Relaxed structures from a DFT study of SiH2CH2CHCH2 adsorbed on Si-terminated MnP-type RhSi(011) (axes b < a < c)

They can include metastable forms and reference structures, such as a clean host or a free molecule. Learned potentials proposed many of the starting structures, and made any amorphous part.

A slab (C3H7Rh48Si49), relaxed in rev-vdW-DF2 with the first 48 atoms held:
107
Lattice="13.2151 0 0 -5.5688 11.9845 0 0 0 25" pbc="T T F"
Si 12.645 1.027 6
Si 5.431 1.414 6
Si 7.949 4.023 6
Si 0.735 4.41 6
Si 3.253 7.019 6
Si 9.255 7.406 6
Si -1.443 10.016 6
Si 4.559 10.403 6
Rh 10.353 0.718 6.726
Rh 1.421 2.201 6.726
Rh 5.657 3.714 6.726
Rh 9.94 5.197 6.726
Rh 0.961 6.71 6.726
Rh 5.244 8.194 6.726
Rh -3.735 9.707 6.726
Rh 0.548 11.19 6.726
Rh 3.475 0.243 6.992
Rh 7.711 1.756 6.992
Rh -1.221 3.239 6.992
Rh 3.015 4.752 6.992
Rh 7.298 6.235 6.992
Rh -1.681 7.748 6.992
Rh 2.602 9.231 6.992
Rh 6.838 10.744 6.992
Si 3.701 2.543 7.718
Si 9.702 2.93 7.718
Si -0.995 5.539 7.718
Si 5.006 5.926 7.718
Si 7.524 8.535 7.718
Si 0.31 8.922 7.718
Si 2.828 11.531 7.718
Si -4.386 11.918 7.718
Si 0.161 2.173 8.795
Si 6.162 2.559 8.795
Si 8.68 5.169 8.795
Si 1.466 5.556 8.795
Si 3.984 8.165 8.795
Si -3.23 8.552 8.795
Si -0.712 11.161 8.795
Si 5.289 11.548 8.795
Rh 6.848 0.35 9.521
Rh 11.084 1.863 9.521
Rh 2.152 3.346 9.521
Rh 6.388 4.859 9.521
Rh -2.544 6.343 9.521
Rh 1.692 7.856 9.521
Rh 5.975 9.339 9.521
Rh -3.004 10.852 9.521
Rh 4.22 1.389 9.725
Rh -0.478 4.391 9.735
Rh 3.751 5.907 9.734
Rh 8.045 7.389 9.737
Rh 3.354 10.382 9.709
Rh 7.569 11.909 9.737
Rh 8.438 2.909 9.763
Rh -0.933 8.94 9.781
Si 9.127 0.698 10.462
Si 1.925 1.089 10.479
Si 4.452 3.669 10.53
Si 10.455 4.079 10.478
Si -0.273 6.702 10.496
Si 5.751 7.074 10.475
Si 8.241 9.696 10.481
Si 1.076 10.096 10.467
Si 5.64 0.43 11.641
Si 6.991 3.804 11.634
Si 4.725 9.454 11.642
Si 11.697 0.8 11.661
Si 0.91 3.462 11.655
Si 9.434 6.46 11.67
Si 2.296 6.761 11.655
Si -2.434 9.755 11.653
Rh 3.305 0.17 12.236
Rh 2.411 9.146 12.183
Rh -1.386 3.16 12.276
Rh 3.025 4.554 12.26
Rh 7.127 6.16 12.273
Rh -1.697 7.553 12.294
Rh 6.813 10.576 12.26
Rh 7.626 1.591 12.371
Rh 0.708 1.164 12.507
Rh 9.221 4.147 12.474
Rh 0.316 5.628 12.509
Rh 4.518 7.165 12.484
Rh 8.811 8.633 12.512
Rh -0.259 10.14 12.498
Rh 4.105 11.627 12.469
Rh 5.038 2.635 12.729
Si 9.935 1.93 13.042
Si 2.685 2.347 13.043
Si -2.002 5.329 13.048
Si 6.507 8.343 13.034
Si -4.182 10.943 13.046
Si 5.219 4.99 13.055
Si 0.556 7.946 13.059
Si 1.87 11.239 13.244
Si 6.723 2.074 14.516
H 5.077 2.231 14.485
C -0.282 10.919 14.563
H -0.951 11.788 14.592
H -0.756 10.054 15.044
C 1.126 11.245 15.01
H 7.172 3.314 15.229
H 1.568 10.4 15.565
C 6.897 0.602 15.71
H 7.925 0.662 16.112
H 6.208 0.732 16.566

A slab (C3H7Rh48Si49), relaxed in rev-vdW-DF2 with the first 48 atoms held:
107
Lattice="13.2151 0 0 -5.5688 11.9845 0 0 0 25" pbc="T T F"
Si 12.645 1.027 6
Si 5.431 1.414 6
Si 7.949 4.023 6
Si 0.735 4.41 6
Si 3.253 7.019 6
Si 9.255 7.406 6
Si -1.443 10.016 6
Si 4.559 10.403 6
Rh 10.353 0.718 6.726
Rh 1.421 2.201 6.726
Rh 5.657 3.714 6.726
Rh 9.94 5.197 6.726
Rh 0.961 6.71 6.726
Rh 5.244 8.194 6.726
Rh -3.735 9.707 6.726
Rh 0.548 11.19 6.726
Rh 3.475 0.243 6.992
Rh 7.711 1.756 6.992
Rh -1.221 3.239 6.992
Rh 3.015 4.752 6.992
Rh 7.298 6.235 6.992
Rh -1.681 7.748 6.992
Rh 2.602 9.231 6.992
Rh 6.838 10.744 6.992
Si 3.701 2.543 7.718
Si 9.702 2.93 7.718
Si -0.995 5.539 7.718
Si 5.006 5.926 7.718
Si 7.524 8.535 7.718
Si 0.31 8.922 7.718
Si 2.828 11.531 7.718
Si -4.386 11.918 7.718
Si 0.161 2.173 8.795
Si 6.162 2.559 8.795
Si 8.68 5.169 8.795
Si 1.466 5.556 8.795
Si 3.984 8.165 8.795
Si -3.23 8.552 8.795
Si -0.712 11.161 8.795
Si 5.289 11.548 8.795
Rh 6.848 0.35 9.521
Rh 11.084 1.863 9.521
Rh 2.152 3.346 9.521
Rh 6.388 4.859 9.521
Rh -2.544 6.343 9.521
Rh 1.692 7.856 9.521
Rh 5.975 9.339 9.521
Rh -3.004 10.852 9.521
Rh 4.222 1.397 9.734
Rh -0.469 4.39 9.718
Rh 3.747 5.914 9.738
Rh 8.045 7.388 9.737
Rh -0.948 8.913 9.736
Rh 7.564 11.909 9.728
Rh 8.44 2.919 9.751
Rh 3.371 10.413 9.776
Si 9.145 0.731 10.481
Si 1.925 1.082 10.473
Si 4.43 3.698 10.488
Si 10.462 4.08 10.458
Si -0.268 6.696 10.487
Si 5.755 7.068 10.484
Si 8.246 9.698 10.478
Si 1.074 10.054 10.471
Si 5.609 0.422 11.638
Si 6.989 3.803 11.637
Si 11.649 0.805 11.683
Si 0.921 3.452 11.655
Si 9.441 6.454 11.672
Si 2.303 6.763 11.67
Si 4.721 9.408 11.665
Si -2.406 9.761 11.656
Rh 3.306 0.156 12.248
Rh -1.379 3.162 12.215
Rh 6.811 10.56 12.242
Rh 7.657 1.591 12.283
Rh 3.023 4.552 12.27
Rh 7.14 6.15 12.273
Rh -1.688 7.554 12.268
Rh 2.415 9.101 12.28
Rh 9.218 4.144 12.438
Rh -0.18 10.124 12.447
Rh 0.696 1.156 12.486
Rh 5.023 2.618 12.53
Rh 0.311 5.614 12.498
Rh 4.536 7.134 12.505
Rh 8.821 8.63 12.503
Rh 4.102 11.535 12.511
Si 2.7 2.323 13.036
Si -1.999 5.301 13.05
Si 6.529 8.321 13.043
Si -4.169 10.937 13.024
Si 5.241 4.935 13.058
Si 0.536 7.912 13.07
Si 1.808 11.259 13.125
Si 9.949 1.982 13.197
Si 7.186 1.407 14.541
C 4.642 11.877 14.63
H 5.69 11.567 14.698
H 1.428 11.716 14.711
C 10.004 1.342 15.007
H 3.993 11.154 15.144
H 5.896 1.692 15.255
H 10.857 1.764 15.563
C 8.673 1.661 15.69
H 8.645 2.727 15.984
H 8.531 1.068 16.612

A slab (C3H7Rh48Si49), relaxed in rev-vdW-DF2 with the first 48 atoms held:
107
Lattice="13.2151 0 0 -5.5688 11.9845 0 0 0 25" pbc="T T F"
Si 12.645 1.027 6
Si 5.431 1.414 6
Si 7.949 4.023 6
Si 0.735 4.41 6
Si 3.253 7.019 6
Si 9.255 7.406 6
Si -1.443 10.016 6
Si 4.559 10.403 6
Rh 10.353 0.718 6.726
Rh 1.421 2.201 6.726
Rh 5.657 3.714 6.726
Rh 9.94 5.197 6.726
Rh 0.961 6.71 6.726
Rh 5.244 8.194 6.726
Rh -3.735 9.707 6.726
Rh 0.548 11.19 6.726
Rh 3.475 0.243 6.992
Rh 7.711 1.756 6.992
Rh -1.221 3.239 6.992
Rh 3.015 4.752 6.992
Rh 7.298 6.235 6.992
Rh -1.681 7.748 6.992
Rh 2.602 9.231 6.992
Rh 6.838 10.744 6.992
Si 3.701 2.543 7.718
Si 9.702 2.93 7.718
Si -0.995 5.539 7.718
Si 5.006 5.926 7.718
Si 7.524 8.535 7.718
Si 0.31 8.922 7.718
Si 2.828 11.531 7.718
Si -4.386 11.918 7.718
Si 0.161 2.173 8.795
Si 6.162 2.559 8.795
Si 8.68 5.169 8.795
Si 1.466 5.556 8.795
Si 3.984 8.165 8.795
Si -3.23 8.552 8.795
Si -0.712 11.161 8.795
Si 5.289 11.548 8.795
Rh 6.848 0.35 9.521
Rh 11.084 1.863 9.521
Rh 2.152 3.346 9.521
Rh 6.388 4.859 9.521
Rh -2.544 6.343 9.521
Rh 1.692 7.856 9.521
Rh 5.975 9.339 9.521
Rh -3.004 10.852 9.521
Rh 4.218 1.391 9.725
Rh 8.441 2.914 9.714
Rh -0.477 4.393 9.743
Rh 3.746 5.914 9.738
Rh 8.045 7.39 9.735
Rh 7.567 11.904 9.739
Rh -0.929 8.944 9.785
Rh 3.354 10.393 9.755
Si 9.146 0.699 10.512
Si 1.925 1.084 10.476
Si 4.428 3.698 10.478
Si 10.441 4.073 10.482
Si -0.279 6.7 10.48
Si 5.753 7.066 10.473
Si 8.246 9.697 10.489
Si 1.073 10.103 10.482
Si 5.619 0.445 11.637
Si 6.999 3.786 11.645
Si 2.305 6.759 11.645
Si 4.754 9.443 11.589
Si 11.669 0.769 11.673
Si 0.905 3.442 11.664
Si 9.428 6.441 11.666
Si -2.421 9.754 11.662
Rh 3.305 0.151 12.245
Rh 7.717 1.585 12.209
Rh -1.405 3.131 12.273
Rh 3.01 4.561 12.264
Rh 7.121 6.152 12.262
Rh -1.704 7.543 12.284
Rh 2.459 9.11 12.3
Rh 6.819 10.559 12.287
Rh 0.702 1.151 12.491
Rh 5.013 2.621 12.497
Rh 9.22 4.149 12.495
Rh 0.308 5.618 12.493
Rh 4.525 7.161 12.501
Rh 8.823 8.618 12.511
Rh -0.232 10.113 12.521
Rh 4.093 11.53 12.679
Si 2.706 2.327 13.026
Si 5.235 4.933 13.042
Si -2.002 5.314 13.043
Si 0.525 7.917 13.022
Si 6.538 8.318 13.023
Si -4.171 10.931 13.046
Si 9.892 1.932 13.062
Si 1.735 11.451 13.204
H 4.461 11.018 14.32
Si 3.476 9.64 14.378
C -0.198 10.756 14.652
H -0.932 11.565 14.719
H 4.525 8.792 15.041
C 1.193 11.187 15.031
H -0.571 9.836 15.121
H 6.78 0.151 15.587
C 2.135 10.139 15.647
H 1.591 9.233 15.966
H 2.634 10.549 16.541

A slab (C3H7Rh48Si49), relaxed in rev-vdW-DF2 with the first 48 atoms held:
107
Lattice="13.2151 0 0 -5.5688 11.9845 0 0 0 25" pbc="T T F"
Si 12.645 1.027 6
Si 5.431 1.414 6
Si 7.949 4.023 6
Si 0.735 4.41 6
Si 3.253 7.019 6
Si 9.255 7.406 6
Si -1.443 10.016 6
Si 4.559 10.403 6
Rh 10.353 0.718 6.726
Rh 1.421 2.201 6.726
Rh 5.657 3.714 6.726
Rh 9.94 5.197 6.726
Rh 0.961 6.71 6.726
Rh 5.244 8.194 6.726
Rh -3.735 9.707 6.726
Rh 0.548 11.19 6.726
Rh 3.475 0.243 6.992
Rh 7.711 1.756 6.992
Rh -1.221 3.239 6.992
Rh 3.015 4.752 6.992
Rh 7.298 6.235 6.992
Rh -1.681 7.748 6.992
Rh 2.602 9.231 6.992
Rh 6.838 10.744 6.992
Si 3.701 2.543 7.718
Si 9.702 2.93 7.718
Si -0.995 5.539 7.718
Si 5.006 5.926 7.718
Si 7.524 8.535 7.718
Si 0.31 8.922 7.718
Si 2.828 11.531 7.718
Si -4.386 11.918 7.718
Si 0.161 2.173 8.795
Si 6.162 2.559 8.795
Si 8.68 5.169 8.795
Si 1.466 5.556 8.795
Si 3.984 8.165 8.795
Si -3.23 8.552 8.795
Si -0.712 11.161 8.795
Si 5.289 11.548 8.795
Rh 6.848 0.35 9.521
Rh 11.084 1.863 9.521
Rh 2.152 3.346 9.521
Rh 6.388 4.859 9.521
Rh -2.544 6.343 9.521
Rh 1.692 7.856 9.521
Rh 5.975 9.339 9.521
Rh -3.004 10.852 9.521
Rh 4.225 1.398 9.742
Rh 8.44 2.912 9.73
Rh -0.481 4.395 9.734
Rh 3.746 5.914 9.724
Rh -0.951 8.909 9.74
Rh 3.355 10.383 9.733
Rh 7.566 11.909 9.699
Rh 8.059 7.402 9.772
Si 9.128 0.702 10.482
Si 1.922 1.078 10.476
Si 4.426 3.703 10.463
Si 10.414 4.079 10.523
Si -0.265 6.699 10.485
Si 5.738 7.101 10.476
Si 8.247 9.711 10.462
Si 1.064 10.069 10.478
Si 11.701 0.782 11.636
Si 7.023 3.763 11.627
Si 9.466 6.438 11.64
Si 5.616 0.442 11.66
Si 0.903 3.437 11.652
Si 2.326 6.781 11.655
Si 4.786 9.411 11.711
Si -2.399 9.748 11.682
Rh 3.008 4.552 12.237
Rh 6.839 10.566 12.169
Rh 3.301 0.137 12.255
Rh 7.722 1.575 12.266
Rh -1.404 3.156 12.255
Rh 7.164 6.089 12.291
Rh -1.665 7.556 12.291
Rh 2.463 9.146 12.263
Rh 0.708 1.156 12.495
Rh 5.018 2.621 12.478
Rh 0.345 5.623 12.497
Rh 4.553 7.13 12.488
Rh 8.789 8.53 12.521
Rh -0.15 10.141 12.494
Rh 4.144 11.606 12.497
Rh 9.226 4.184 12.731
Si 2.708 2.32 13.03
Si 5.215 4.92 13.017
Si -1.917 5.323 13.038
Si 0.568 7.936 13.037
Si -4.202 10.9 12.996
Si 1.846 11.322 13.044
Si 9.96 1.913 13.059
Si 6.516 8.354 13.295
Si 7.933 5.458 14.435
H 8.866 4.093 14.49
C 8.488 8.243 14.866
H 9.966 6.69 15.14
C 7.022 8.562 15.118
H -4.024 9.01 15.21
C 8.89 6.858 15.309
H 6.869 4.905 15.354
H 6.847 9.602 15.424
H 6.543 7.876 15.837
H 8.713 6.765 16.401

A slab (C3H7Rh48Si49), relaxed in rev-vdW-DF2 with the first 48 atoms held:
107
Lattice="13.2151 0 0 -5.5688 11.9845 0 0 0 25" pbc="T T F"
Si 12.645 1.027 6
Si 5.431 1.414 6
Si 7.949 4.023 6
Si 0.735 4.41 6
Si 3.253 7.019 6
Si 9.255 7.406 6
Si -1.443 10.016 6
Si 4.559 10.403 6
Rh 10.353 0.718 6.726
Rh 1.421 2.201 6.726
Rh 5.657 3.714 6.726
Rh 9.94 5.197 6.726
Rh 0.961 6.71 6.726
Rh 5.244 8.194 6.726
Rh -3.735 9.707 6.726
Rh 0.548 11.19 6.726
Rh 3.475 0.243 6.992
Rh 7.711 1.756 6.992
Rh -1.221 3.239 6.992
Rh 3.015 4.752 6.992
Rh 7.298 6.235 6.992
Rh -1.681 7.748 6.992
Rh 2.602 9.231 6.992
Rh 6.838 10.744 6.992
Si 3.701 2.543 7.718
Si 9.702 2.93 7.718
Si -0.995 5.539 7.718
Si 5.006 5.926 7.718
Si 7.524 8.535 7.718
Si 0.31 8.922 7.718
Si 2.828 11.531 7.718
Si -4.386 11.918 7.718
Si 0.161 2.173 8.795
Si 6.162 2.559 8.795
Si 8.68 5.169 8.795
Si 1.466 5.556 8.795
Si 3.984 8.165 8.795
Si -3.23 8.552 8.795
Si -0.712 11.161 8.795
Si 5.289 11.548 8.795
Rh 6.848 0.35 9.521
Rh 11.084 1.863 9.521
Rh 2.152 3.346 9.521
Rh 6.388 4.859 9.521
Rh -2.544 6.343 9.521
Rh 1.692 7.856 9.521
Rh 5.975 9.339 9.521
Rh -3.004 10.852 9.521
Rh 4.225 1.39 9.718
Rh -0.475 4.399 9.739
Rh 3.748 5.912 9.734
Rh 8.048 7.391 9.732
Rh -0.972 8.888 9.706
Rh 3.37 10.388 9.666
Rh 7.567 11.914 9.74
Rh 8.433 2.898 9.797
Si 1.08 10.077 10.342
Si 9.114 0.688 10.498
Si 1.921 1.104 10.467
Si 10.458 4.086 10.487
Si 5.751 7.071 10.467
Si 8.234 9.699 10.486
Si 4.458 3.667 10.553
Si -0.247 6.696 10.559
Si 4.757 9.485 11.634
Si -2.45 9.759 11.627
Si 5.652 0.466 11.654
Si 11.693 0.823 11.678
Si 0.908 3.547 11.687
Si 7.002 3.766 11.684
Si 9.459 6.477 11.676
Si 2.254 6.813 11.745
Rh 2.456 9.146 12.022
Rh 3.313 0.188 12.207
Rh -0.222 10.148 12.216
Rh -1.377 3.197 12.292
Rh 3.044 4.592 12.269
Rh 7.14 6.163 12.254
Rh -1.66 7.586 12.281
Rh 6.832 10.601 12.281
Rh 0.717 1.197 12.496
Rh 7.603 1.524 12.523
Rh 9.231 4.164 12.486
Rh 4.533 7.182 12.478
Rh 8.824 8.651 12.521
Rh 4.107 11.634 12.5
Rh 0.354 5.724 12.627
Rh 5.045 2.66 12.81
Si 2.693 2.373 13.015
Si 6.521 8.352 13.024
Si -4.152 10.973 13.047
Si 9.928 1.951 13.07
Si 5.238 5.012 13.073
Si -1.978 5.376 13.085
Si 1.842 11.068 13.243
Si 0.593 8.224 13.375
Si 6.415 1.493 14.61
H 4.978 2.289 14.57
H -0.689 11.556 14.862
C 1.282 10.629 15.025
C 0.743 9.154 15.121
C 0.286 11.774 15.337
H -0.269 9.145 15.563
H 7.12 2.282 15.672
H 2.162 10.73 15.685
H 1.387 8.552 15.783
H 0.109 11.893 16.421
